Relaxed crystal structures

CsHSO4 (P21/m), relaxed in r2SCAN+rVV10:
{"group": "P2_1/m", "cell": {"a": 5.392, "b": 5.775, "c": 7.089, "beta": 101.82}, "sites": [["Cs", "2e", 0.4887, 0.25, 0.2843], ["H", "2a", 0, 0, 0], ["S", "2e", 0.0348, 0.25, 0.7562], ["O", "2e", 0.1607, 0.25, 0.595], ["O", "2e", 0.7592, 0.25, 0.709], ["O", "4f", 0.1251, 0.0394, 0.8817]]}

VO(OH)2 (Amm2), relaxed in r2SCAN+rVV10:
{"group": "Amm2", "cell": {"a": 2.993, "b": 8.699, "c": 3.821}, "sites": [["V", "2a", 0, 0, 0], ["O", "2a", 0, 0, 0.4253], ["O", "4e", 0.5, 0.15, 0.9246], ["H", "4e", 0.5, 0.2331, 0.107]]}

VO(OH)2 (Amm2), relaxed in r2SCAN+rVV10:
{"group": "Amm2", "cell": {"a": 5.965, "b": 8.743, "c": 3.81}, "sites": [["V", "4c", 0.2497, 0, 0.09], ["O", "4c", 0.2485, 0, 0.518], ["O", "4d", 0, 0.15, 0.0163], ["O", "4e", 0.5, 0.1491, 0.0255], ["H", "4d", 0, 0.2325, 0.1994], ["H", "4e", 0.5, 0.2192, 0.8184]]}

MoO3·H2O (P21), relaxed in PBEsol:
{"group": "P2_1", "cell": {"a": 5.301, "b": 5.174, "c": 5.846, "beta": 113.16}, "sites": [["Mo", "2a", 0.218, 0.005, 0.4374], ["O", "2a", 0.055, 0.3149, 0.5389], ["O", "2a", 0.0899, 0.0844, 0.1281], ["O", "2a", 0.3896, 0.9674, 0.8729], ["O", "2a", 0.4522, 0.7476, 0.454], ["H", "2a", 0.2445, 1.0073, 0.9377], ["H", "2a", 0.4744, 0.6042, 0.0483]]}
